Relaxed crystal structures

PdV2O6 (C2/c), relaxed in r2SCANh:
{"group": "C2/c", "cell": {"a": 10.091, "b": 8.442, "c": 5.9, "beta": 96.7}, "sites": [["Pd", "4e", 0, 0.0628, 0.25], ["V", "8f", 0.1993, 0.4046, 0.2287], ["O", "8f", 0.1357, 0.1055, 0.7389], ["O", "8f", 0.1428, 0.2215, 0.2375], ["O", "8f", 0.1454, 0.4903, 0.9596]]}
